Relaxed crystal structures

AcOsO4 (Cmc21), relaxed in r2SCAN:
{"group": "Cmc2_1", "cell": {"a": 3.923, "b": 14.496, "c": 5.776}, "sites": [["Ac", "4a", 0, 0.8441, 0.455], ["Os", "4a", 0, 0.4141, 0], ["O", "4a", 0, 0.3026, 0.1879], ["O", "4a", 0, 0.3404, 0.7286], ["O", "4a", 0, 0.4714, 0.3186], ["O", "4a", 0, 0.9164, 0.0085]]}
